Relaxed structures: amorphous B46H34Si15N5 at 1.673 g/cm³

A learned potential made each cell by melting and quenching, and DFT then relaxed it at 0 K.

A cell of the glass, at a fixed density (B61H45N6Si20), relaxed in r2SCAN+rVV10:
132
Lattice="11.026 0 0 0 11.026 0 0 0 11.026" pbc="T T T"
Si 4.772 8.978 0.052
N 4.241 5.879 0.154
H 5.887 7.999 0.188
H 10.259 3.515 0.426
B 0.019 5.932 0.638
H 5.133 6.064 0.603
H 7.859 10.453 0.641
H 3.763 5.213 0.747
Si 2.631 8.164 0.808
B 6.02 1.382 0.934
B 1.354 4.854 0.935
H 10.158 8.093 0.962
B 5.301 10.637 1.039
B 4.227 0.892 1.169
H 4.107 3.373 1.228
B 10.781 4.289 1.169
B 7.062 10.946 1.377
Si 0.015 0.123 1.571
H 8.612 5.646 1.597
B 1.444 6.673 1.574
B 10.629 7.225 1.632
B 4.59 2.457 1.8
H 8.43 1.894 2.032
B 9.732 5.673 2.008
B 7.349 1.425 2.224
B 1.017 3.859 2.262
Si 1.232 1.905 2.362
N 6.726 4.01 2.445
H 7.703 4.237 2.356
B 6.015 10.177 2.428
B 6.238 2.674 2.472
B 2.138 5.193 2.469
H 3.298 4.943 2.575
H 6.149 4.786 2.734
B 3.219 9.331 2.676
Si 1.286 9.55 2.745
B 4.323 10.634 2.669
B 3.726 1.364 2.783
B 10.431 4.203 2.868
B 0.504 7.757 2.995
B 7.33 10.937 3.13
H 9.774 3.271 3.175
B 9.969 7.132 3.238
H 2.57 1.473 3.25
B 1.698 6.539 3.379
B 4.828 2.437 3.495
H 9.026 7.824 3.489
H 8.313 10.444 3.579
B 0.869 4.953 3.821
Si 3.143 7.768 3.849
B 6.412 1.385 3.9
B 10.064 5.503 3.873
H 0.85 1.936 4.044
B 5.794 10.659 3.989
B 4.616 0.814 4.166
H 9.276 1.868 4.217
H 4.457 3.328 4.174
B 0.224 6.713 4.327
H 1.337 4.37 4.728
H 9.244 5.199 4.693
H 6.944 1.812 4.868
H 10.24 10.323 4.98
H 4.053 0.818 5.217
B 0.452 1.65 5.214
H 2.073 10.816 5.17
B 9.802 1.785 5.271
Si 5.936 9.341 5.436
H 5.567 4.116 5.486
H 0.314 7.055 5.469
B 10.53 0.18 5.733
Si 4.333 7.699 5.795
B 1.335 0.362 5.913
Si 7.998 8.41 5.856
H 0.074 4.093 6.027
H 7.953 0.396 6.121
H 2.435 2.726 6.221
B 10.889 2.957 6.256
H 2.616 4.731 6.329
H 8.408 3.537 6.392
B 8.968 0.912 6.459
B 1.497 2.067 6.488
B 9.181 2.666 6.638
B 5.236 4.427 6.574
B 4.711 6.078 6.964
Si 7.795 6.499 7.006
B 3.534 4.767 7.075
B 0.537 10.487 7.139
B 1.751 0.731 7.547
H 4.214 2.147 7.49
B 6.265 5.461 7.547
B 0.996 8.925 7.55
Si 2.988 8.465 7.553
Si 6.578 9.645 7.591
B 4.442 3.364 7.742
B 9.925 0.079 7.776
H 6.946 2.987 7.89
Si 8.815 9.468 7.869
B 8.953 1.61 8.025
B 10.263 2.826 7.967
B 6.108 3.793 8.012
N 9.199 6.444 8.018
B 9.808 7.774 7.971
N 0.219 7.913 8.178
B 0.831 2.071 8.288
B 3.6 5.995 8.341
H 2.699 6.885 8.445
Si 3.492 0.61 8.531
H 10.334 4.022 8.489
B 5.265 6.429 8.627
B 0.472 0.248 8.683
H 7.96 1.545 8.672
B 3.405 4.303 8.831
Si 4.622 9.563 8.829
B 10.347 1.479 9.046
H 5.63 7.5 8.969
B 6.13 5.053 9.264
Si 9.738 5.424 9.275
B 4.992 3.742 9.368
Si 2.146 2.942 9.532
B 4.465 5.386 9.799
Si 0.181 7.96 9.924
H 8.773 4.622 10.008
H 6.972 5.23 10.081
H 10.136 1.645 10.21
H 5.038 2.903 10.188
N 10.833 6.285 10.231
H 10.02 8.824 10.18
Si 1.138 10.578 10.485
N 1.516 8.837 10.595
Si 2.906 1.114 10.728
H 6.316 1.792 10.888
H 1.983 4.531 10.984

A cell of the glass, at a fixed density (B59H44N7Si19), relaxed in r2SCAN+rVV10:
129
Lattice="10.9252 0 0 0 10.9252 0 0 0 10.9252" pbc="T T T"
Si 2.839 1.496 0.237
B 4.419 6.851 0.218
B 2.642 7.706 0.179
Si 5.907 3.084 0.327
B 5.613 8.093 0.292
B 4.715 9.731 0.298
Si 7.512 4.861 0.458
Si 0.625 1.797 0.7
H 4.56 5.801 0.755
H 8.825 2.348 0.932
Si 1.097 6.611 0.901
H 6.63 8.002 0.87
H 7.377 6.405 1.002
B 2.971 9.396 0.989
H 5.4 10.684 1.034
B 4.174 8.245 1.242
H 3.285 4.176 1.329
Si 10.218 7.988 1.477
N 8.853 4.773 1.586
N 0.212 0.377 1.806
N 0.24 3.1 1.803
Si 5.744 1.306 1.978
Si 9.52 3.339 2.077
Si 8.653 6.352 2.183
H 7.675 8.816 2.189
B 2.827 4.37 2.412
B 1.336 10.854 2.419
Si 3.394 1.368 2.545
B 1.524 5.554 2.634
Si 10.049 10.139 2.58
B 2.675 10.035 2.679
B 1.172 3.776 2.788
H 0.24 7.634 2.801
Si 3.99 7.622 3.092
N 8.605 2.685 3.333
B 3.135 5.846 3.347
B 7.65 8.515 3.34
H 3.659 10.537 3.289
H 5.552 6.969 3.374
Si 7.731 1.216 3.535
B 2.636 3.003 3.553
B 10.811 8.516 3.637
N 8.834 10.828 3.585
H 5.011 4.083 3.82
B 3.835 4.293 3.873
B 0.462 4.93 3.93
H 10.198 5.089 3.915
B 8.02 6.905 3.912
B 1.279 9.634 3.952
H 5.708 10.073 3.986
H 8.499 3.302 4.141
B 6.401 7.564 4.073
B 2.931 8.927 4.216
B 1.687 6.303 4.269
B 9.187 8.251 4.26
B 6.514 9.291 4.403
B 1.162 3.293 4.527
B 8.242 9.694 4.461
B 1.286 7.985 4.663
H 1.033 10.529 4.721
H 7.012 1.324 4.819
H 0.445 2.406 4.875
B 3.172 5.445 5.051
H 3.466 9.47 5.138
B 2.855 3.634 5.209
B 7.075 6.609 5.388
B 8.795 7.041 5.486
H 6.653 5.542 5.701
B 6.164 8.123 5.691
Si 1.346 4.931 5.788
H 3.868 6.039 5.819
H 9.642 6.299 5.886
B 8.958 8.789 5.905
B 7.297 9.482 5.985
H 3.329 2.984 6.089
H 8.398 3.27 6.079
H 5.08 8.059 6.13
H 9.432 0.88 6.284
B 7.644 7.811 6.594
Si 0.724 8.304 6.575
H 6.947 10.354 6.701
N 10.171 9.042 6.784
B 8.565 2.919 7.21
B 9.222 1.37 7.351
H 0.362 2.953 7.51
H 6.519 1.363 7.582
H 4.348 8.403 7.557
H 9.92 9.349 7.721
H 9.424 5.247 7.818
H 7.666 7.562 7.757
H 6.539 4.258 7.957
Si 1.24 5.858 7.968
N 1.47 7.612 7.979
B 7.51 1.722 8.134
B 10.275 2.669 8.089
H 2.337 10.397 8.098
H 0.318 0.193 8.334
B 7.473 3.63 8.35
B 9.125 4.202 8.298
H 8.332 10.094 8.38
B 8.65 0.281 8.621
B 10.297 0.846 8.619
H 4.483 2.328 8.624
B 4.178 8.489 8.715
H 4.951 0.214 8.904
B 2.8 9.814 9.032
B 2.406 8.114 9.105
Si 3.036 5.051 9.171
H 6.03 6.562 9.17
H 6.679 9.333 9.311
B 4.463 10.21 9.459
B 10.058 3.617 9.675
B 3.534 6.96 9.672
B 5.277 7.309 9.717
B 5.619 9.016 9.727
B 8.301 4.08 9.772
B 7.726 1.041 9.867
B 7.292 2.657 9.85
Si 4.04 3.039 9.85
B 10.465 2.001 9.981
B 9.436 0.625 10.088
Si 0.448 5.136 10.069
H 1.954 4.574 10.389
B 1.919 9.332 10.444
H 7.002 0.355 10.514
B 8.874 2.378 10.554
H 0.754 9.555 10.575
B 3.133 10.552 10.556
H 9.638 10.704 10.898

A cell of the glass, at a fixed density (B60H44N6Si20), relaxed in r2SCAN+rVV10:
130
Lattice="10.9937 0 0 0 10.9937 0 0 0 10.9937" pbc="T T T"
H 10.285 0.867 0.025
H 2.943 6.791 0.007
B 8.623 8.377 0.085
H 5.954 6.131 0.216
H 4.892 9.03 0.216
B 0.316 9.244 0.16
H 5.525 4.307 0.288
H 7.486 10.563 0.375
B 10.116 10.74 0.369
Si 1.047 5.573 0.646
B 8.526 10.007 0.562
B 0.226 7.392 0.867
H 8.934 6.058 0.986
B 9.444 7.142 0.987
H 6.51 1.641 1.061
B 4.062 2.531 1.114
B 5.184 3.853 1.321
H 0.438 4.54 1.533
H 2.713 4.868 1.564
B 5.732 2.254 1.72
B 0.177 10.292 1.668
H 1.837 1.888 1.941
H 6.002 6.716 1.855
B 0.754 8.681 1.92
B 8.797 8.671 1.918
H 0.927 0.155 2.002
B 9.45 10.462 1.961
H 4.499 0.141 2.162
B 3.486 4.05 2.163
B 4.412 1.374 2.399
B 2.866 2.309 2.358
B 10.406 7.572 2.417
H 7.491 3.844 2.538
H 9.057 0.407 2.572
B 6.324 3.619 2.632
N 5.366 6.414 2.58
H 7.834 8.429 2.582
B 5.121 4.958 2.715
B 10.359 9.262 2.832
Si 2.535 8.93 2.929
Si 4.42 7.593 3.42
B 5.524 2.203 3.626
H 7.729 10.63 3.603
B 2.787 3.296 3.761
H 8.239 6.48 3.802
Si 3.666 10.765 3.8
B 3.627 1.738 3.867
B 10.298 6.757 3.932
B 3.948 4.562 3.961
B 5.594 3.988 4.148
H 6.241 1.442 4.187
H 1.712 3.526 4.213
H 8.469 1.982 4.274
H 0.588 1.811 4.505
N 8.978 6.63 4.493
H 10.213 10.966 4.512
B 4.245 3.055 4.759
Si 5.313 9.266 4.841
Si 10.548 9.424 4.803
Si 3.277 6.219 4.865
Si 7.466 10.003 4.906
H 6.326 4.433 4.962
Si 1.704 8.764 5.205
H 10.239 4.2 5.263
Si 0.996 6.52 5.298
B 8.869 1.871 5.387
Si 8.767 8.123 5.4
B 10.892 1.784 5.469
B 9.955 0.367 5.687
B 10.015 3.235 5.923
H 6.486 6.201 5.91
B 8.344 0.298 6.226
H 3.312 10.079 6.265
H 7.752 4.164 6.407
B 8.399 3.194 6.635
Si 3.787 3.569 6.577
B 4.107 6.943 6.57
H 3.76 0.84 6.702
H 6.34 1.727 6.725
H 2.601 4.444 6.661
B 5.192 8.32 6.66
N 2.638 9.431 6.702
B 7.527 1.689 6.831
B 5.825 6.714 6.75
B 0.206 0.749 6.877
B 0.209 2.496 7.015
H 4.987 4.586 7.05
H 1.251 2.995 7.307
B 3.636 8.427 7.44
B 9.771 10.9 7.36
B 4.68 5.697 7.596
Si 8.486 8.232 7.634
B 9.795 3.243 7.652
Si 1.165 6.366 7.741
B 3.469 1.272 7.786
B 6.525 7.873 7.849
Si 1.568 10.54 7.75
B 8.41 0.65 7.974
N 3.809 2.641 8.023
B 10.131 1.549 8.21
B 8.389 2.377 8.222
B 3.185 6.812 8.269
B 5.175 8.99 8.489
B 9.197 9.879 8.544
H 5.401 10.162 8.529
B 6.14 6.216 8.611
H 0.87 9.536 8.551
N 2.707 0.492 8.715
H 7.018 5.414 8.695
Si 10.266 4.727 8.789
Si 10.128 7.016 8.761
H 7.901 10.858 8.818
B 3.541 8.408 9.128
H 7.829 2.808 9.187
B 4.459 5.684 9.216
H 10.605 1.418 9.288
Si 3.241 3.245 9.511
B 6.336 7.825 9.467
H 2.678 9.107 9.511
Si 1.367 4.602 9.564
H 4.343 4.532 9.749
B 3.734 6.992 10.132
B 9.607 9.544 10.204
B 5.414 6.654 10.314
H 7.49 8.012 10.334
B 4.873 8.29 10.276
Si 3.02 0.484 10.466
B 10.19 7.886 10.525
H 1.275 9.428 10.494
N 3.585 2.148 10.728

A cell of the glass, at a fixed density (B59H44N7Si19), relaxed in r2SCAN+rVV10:
129
Lattice="10.9252 0 0 0 10.9252 0 0 0 10.9252" pbc="T T T"
B 10.146 2.723 0.002
B 8.445 2.446 0.086
H 2.31 3.042 0.159
Si 1.045 7.286 0.269
Si 8.281 8.337 0.258
H 10.034 0.286 0.464
B 3.616 0.817 0.509
Si 7.627 10.604 0.708
B 4.617 2.235 0.757
B 2.891 2.334 0.908
H 5.905 10.792 0.932
H 10.73 3.02 0.99
H 10.034 5.255 1.192
H 1.243 0.409 1.414
Si 7.322 3.387 1.468
B 5.189 0.706 1.587
B 2.304 0.893 1.628
Si 10.317 8.121 1.719
Si 6.774 7.223 1.751
H 3.54 9.62 1.786
H 3.969 4.344 1.936
Si 2.496 7.03 1.874
B 5.698 2.411 2.014
B 3.666 10.79 1.998
B 4.011 3.178 2.182
B 9.649 5.332 2.32
B 2.436 2.353 2.6
B 8.085 6.098 2.728
Si 4.661 6.38 2.696
N 0.421 9.163 2.799
H 1.439 2.934 2.853
B 8.302 4.382 2.914
Si 7.826 0.225 3.053
B 9.589 6.886 3.089
B 1.692 8.511 3.056
B 4.773 0.024 3.315
B 6.052 1.306 3.309
H 10.577 3.119 3.342
Si 6.828 9.034 3.289
B 3.022 0.822 3.415
H 9.94 1.233 3.448
H 1.029 5.834 3.446
B 9.969 4.117 3.55
N 9.478 0.344 3.645
B 5.233 2.874 3.679
B 10.776 5.721 3.654
N 5.245 9.568 3.757
B 3.509 2.533 3.899
Si 4.143 8.274 3.919
Si 10.451 9.927 4.063
H 2.22 0.33 4.151
B 7.457 5.335 4.164
N 2.527 8.752 4.245
B 8.264 6.869 4.268
B 4.758 1.401 4.445
Si 5.572 4.82 4.409
H 7.579 7.936 4.532
H 9.293 8.996 4.505
B 8.6 4.121 4.657
H 2.977 3.151 4.773
B 9.923 6.804 4.854
B 10.141 4.996 5.097
H 8.204 3.137 5.164
H 2.666 5.489 5.372
B 8.591 5.707 5.527
H 4.607 8.209 5.495
H 4.873 1.175 5.611
B 10.056 8.417 5.576
N 0.241 9.54 5.574
Si 1.895 9.435 5.668
H 9.908 2.422 5.921
H 3.604 0.064 6.241
B 5.036 5.637 6.24
B 3.286 5.883 6.313
B 4.36 7.287 6.263
H 9.199 8.65 6.386
H 6.759 7.714 6.547
H 8.504 0.133 6.576
N 2.763 10.527 6.563
H 1.928 8.067 6.722
Si 10.795 4.716 6.94
H 7.165 3.012 6.975
B 5.851 7.095 7.016
B 9.614 2.279 7.056
B 2.924 7.414 7.107
B 8.714 0.892 7.469
H 1.004 3.064 7.479
H 3.981 3.653 7.549
Si 8.09 5.551 7.48
H 2.471 10.822 7.484
H 0.225 0.243 7.688
B 7.988 2.561 7.703
B 4.131 4.831 7.672
B 6.048 5.523 7.713
B 2.379 5.949 7.821
N 0.887 5.707 7.903
B 4.492 7.962 8.025
B 10.368 1.033 8.1
B 0.004 2.705 8.103
B 9.408 3.735 8.119
H 4.635 9.138 8.114
H 6.343 0.711 8.289
H 9.691 8.222 8.337
B 7.399 1.163 8.613
B 5.84 6.925 8.742
B 2.969 7.271 8.807
B 8.968 0.275 9.065
Si 9.019 7.128 9.104
H 9.086 10.022 9.15
B 5.134 5.372 9.208
B 3.384 5.581 9.23
H 6.752 7.455 9.282
Si 0.155 6.103 9.443
H 2.198 8.004 9.356
B 10.527 3.607 9.528
B 7.454 2.647 9.564
B 0.123 1.893 9.655
B 4.409 6.969 9.652
H 1.215 1.54 9.93
B 8.874 3.744 9.93
H 0.366 4.502 9.968
H 2.796 4.946 10.053
B 7.937 1.017 10.24
H 8.515 4.838 10.291
H 3.608 0.254 10.384
Si 6.129 3.964 10.363
B 9.653 1.096 10.58
H 4.903 2.781 10.564
H 4.481 7.489 10.722

A cell of the glass, at a fixed density (B61H45N6Si20), relaxed in r2SCAN+rVV10:
132
Lattice="11.026 0 0 0 11.026 0 0 0 11.026" pbc="T T T"
B 1.938 1.587 0.145
B 2.976 8.237 0.089
B 2.732 0.108 0.378
H 6.477 10.035 0.441
H 9.616 5.96 0.523
B 5.272 9.822 0.545
B 7.081 6.014 0.744
B 7.597 7.713 0.688
H 0.777 9.396 0.765
B 1.978 9.561 0.765
B 0.207 1.863 0.882
B 2.968 2.986 0.924
H 4.878 7.043 0.937
B 4.533 8.302 0.917
B 4.288 0.054 1.217
B 8.728 6.261 1.24
Si 8.542 10.463 1.229
Si 5.493 1.573 1.322
H 10.586 0.985 1.422
B 0.18 3.534 1.425
B 1.774 4.227 1.421
B 6.057 7.217 1.46
N 8.134 8.8 1.689
B 1.54 2.495 1.783
B 3.011 8.608 1.845
H 7.892 3.847 1.874
H 4.023 5.388 1.948
B 2.884 10.394 2.029
B 7.723 5.01 2.051
B 4.467 9.596 2.128
B 6.07 5.66 2.202
H 10.482 3.913 2.282
N 4.843 4.88 2.272
H 1.995 5.034 2.279
Si 4.334 3.278 2.507
B 9.086 7.688 2.465
H 2.532 7.857 2.623
H 10.194 8.069 2.634
H 1.738 2.042 2.866
B 8.833 5.991 2.972
H 10.097 10.256 2.971
H 2.333 10.855 2.971
Si 7.626 0.609 3.128
B 7.533 8.627 3.052
B 6.111 2 3.178
B 6.253 7.227 3.239
H 9.835 5.583 3.473
H 6.744 2.941 3.553
B 7.208 5.692 3.596
H 3.878 6.933 3.608
Si 5.472 9.249 3.818
B 7.941 7.216 3.895
N 7.2 9.883 3.872
H 5.606 1.315 4.05
B 9.952 10.452 4.165
H 0.273 1.647 4.271
B 4.793 7.267 4.299
H 6.968 5.009 4.551
B 8.898 0.73 4.675
Si 3.902 2.815 4.769
B 10.643 0.882 4.895
H 3.219 9.2 4.89
H 10.069 8.02 5.032
H 1.305 9.912 4.987
B 8.357 10.121 4.96
H 0.898 3.709 5.098
H 8.034 7.421 5.059
H 4.889 6.305 5.191
B 4.271 8.749 5.261
B 9.869 9.146 5.325
B 0.226 10.283 5.319
H 5.074 3.49 5.408
B 3.955 7.127 5.778
H 9.276 5.431 5.942
Si 3.261 0.948 5.98
Si 1.99 3.322 6.038
B 9.542 1.434 6.182
B 8.127 0.309 6.279
N 9.201 2.844 6.536
B 10.998 0.472 6.616
B 8.722 9.648 6.598
H 9.919 3.544 6.674
H 10.294 6.525 6.686
N 9.504 5.899 6.808
B 10.522 9.754 6.833
Si 7.556 3.025 6.87
B 6.869 1.232 7.023
B 2.977 6.65 6.97
Si 4.588 9.573 7.06
H 8.037 8.884 7.193
B 9.484 0.01 7.334
Si 1.537 1.434 7.434
Si 5.009 0.874 7.504
Si 6.78 5.157 7.516
H 2.467 7.569 7.562
H 0.054 9.049 7.614
Si 2.639 4.821 7.68
H 3.222 9.489 7.652
B 8.544 6.191 7.798
Si 4.835 6.444 7.829
Si 4.812 4.085 8.32
H 10.713 3.651 8.499
H 9.491 0.051 8.649
Si 5.593 8.363 8.84
N 8.808 7.087 8.864
H 9.791 7.337 8.938
Si 7.082 1.173 9.096
B 1.734 2.25 9.31
B 0.353 3.362 9.445
B 1.958 4.019 9.449
B 4.985 0.948 9.545
B 4.667 2.625 9.621
H 10.819 0.789 9.74
Si 7.749 8.129 9.748
H 0.57 8.323 9.758
Si 8.381 10.431 9.788
B 1.535 8.954 9.982
B 0.331 1.75 10.203
B 3.089 2.898 10.216
B 2.819 9.804 10.202
H 5.79 3.242 10.283
B 4.406 8.985 10.317
B 6.054 2.008 10.499
B 4.248 10.774 10.482
H 6.841 5.593 10.673
H 2.432 7.249 10.696
H 9.311 3.277 10.829
H 0.352 5.637 10.755
B 10.492 3.126 10.915
B 0.764 4.527 10.876
H 3.426 5.36 10.95
B 2.655 4.445 10.968

A cell of the glass, at a fixed density (B59H44N7Si19), relaxed in r2SCAN+rVV10:
129
Lattice="10.9252 0 0 0 10.9252 0 0 0 10.9252" pbc="T T T"
B 5.012 0.83 0.002
H 10.38 3.044 0.031
H 0.38 10.408 0.018
B 2.107 1.535 0.107
B 8.641 4.747 0.062
B 1.601 10.831 0.059
B 10.248 0.346 0.178
H 1.323 2.418 0.18
B 10.238 4.08 0.563
B 5.535 10.167 0.631
H 1.245 7.509 0.733
B 0.712 5.031 0.811
B 3.658 1.604 0.886
B 0.246 6.782 0.968
B 2.614 9.692 0.988
H 6.609 10.203 1.14
Si 3.794 3.629 1.234
B 4.299 9.061 1.192
B 9.575 7.757 1.275
N 9.59 0.067 1.372
B 7.788 7.122 1.402
B 2.423 0.502 1.48
B 7.705 5.4 1.491
B 4.179 10.894 1.623
H 1.897 9.063 1.71
H 6.73 4.878 1.949
H 6.948 7.82 1.876
B 9.125 4.364 1.954
B 10.89 4.155 2.151
Si 9.798 9.478 2.24
Si 8.306 0.96 2.293
H 8.565 3.398 2.37
B 0.725 5.783 2.358
H 1.838 0.647 2.517
H 0.431 3.155 2.61
Si 4.283 7.604 2.589
Si 4.596 5.246 2.653
B 8.713 6.224 2.684
B 10.38 6.909 2.66
H 4.515 0.108 2.764
B 10.147 5.301 3.204
Si 2.461 6.237 3.278
H 10.607 7.675 3.553
H 4.137 2.443 3.714
Si 0.659 9.733 3.762
Si 8.146 9.969 3.86
H 7.245 3.14 3.992
Si 9.451 1.134 4.3
H 10.142 5.075 4.371
Si 7.735 6.681 4.408
B 5.16 4.622 4.457
B 4.645 2.982 4.653
Si 5.305 7.993 4.665
B 6.5 3.425 4.874
B 0.271 0.387 4.959
B 7.165 8.548 5.024
H 2.845 9.783 5.043
H 1.099 1.25 5.115
B 6.518 5.304 5.304
B 1.92 9.025 5.285
H 5.76 0.858 5.437
H 2.714 4.518 5.367
Si 2.394 7.116 5.46
B 3.845 4.23 5.58
B 5.579 2.006 5.711
B 9.803 9.107 5.729
B 0.438 9.688 5.733
H 0.65 4.664 5.949
B 4.873 5.569 5.914
N 4.25 7.011 5.869
B 8.635 7.86 5.859
B 8.207 9.575 6.006
Si 8.938 2.013 6.345
B 4.077 2.689 6.303
B 10.179 10.779 6.276
H 3.095 2.058 6.524
B 7.456 4.424 6.505
B 6.882 2.76 6.566
N 8.875 4.788 6.793
Si 0.887 5.84 6.84
H 4.396 7.441 6.791
H 7.664 10.261 6.811
H 7.436 1.677 6.906
Si 9.467 6.409 6.861
B 6.14 5.424 7.054
B 9.598 3.629 7.241
N 9.743 0.8 7.281
B 4.622 4.255 7.28
B 5.397 2.531 7.401
H 1.752 0.861 7.49
H 6.362 6.413 7.693
B 6.383 3.889 7.817
H 3.932 0.303 7.929
N 10.575 3.305 8.236
H 3.897 4.604 8.163
H 5.374 1.747 8.271
H 4.071 8.661 8.253
N 1.351 0.988 8.413
Si 10.712 1.555 8.483
H 8.788 6.312 8.692
H 6.794 3.881 8.929
Si 0.632 4.656 8.905
B 3.833 0.068 9.092
H 1.597 9.259 9.124
H 6.334 10.505 9.12
H 1.656 7.1 9.196
B 4.074 9.259 9.291
B 2.217 0.644 9.528
H 3.833 2.587 9.475
H 10.708 8.041 9.794
B 2.429 9.783 9.803
B 5.377 10.316 9.805
B 8.945 6.257 9.903
N 9.958 1.116 9.995
H 9.026 1.528 10.069
B 3.58 1.59 10.068
H 6.48 5.959 10.339
H 8.037 8.672 10.343
H 8.169 3.806 10.425
B 10.456 5.503 10.424
Si 2.437 6.891 10.445
B 10.122 7.314 10.532
H 5.823 7.842 10.464
Si 2.351 4.609 10.622
B 5.116 8.769 10.599
B 3.397 8.57 10.736
B 8.459 7.676 10.834
H 5.952 1.576 10.914
B 7.527 6.124 10.874
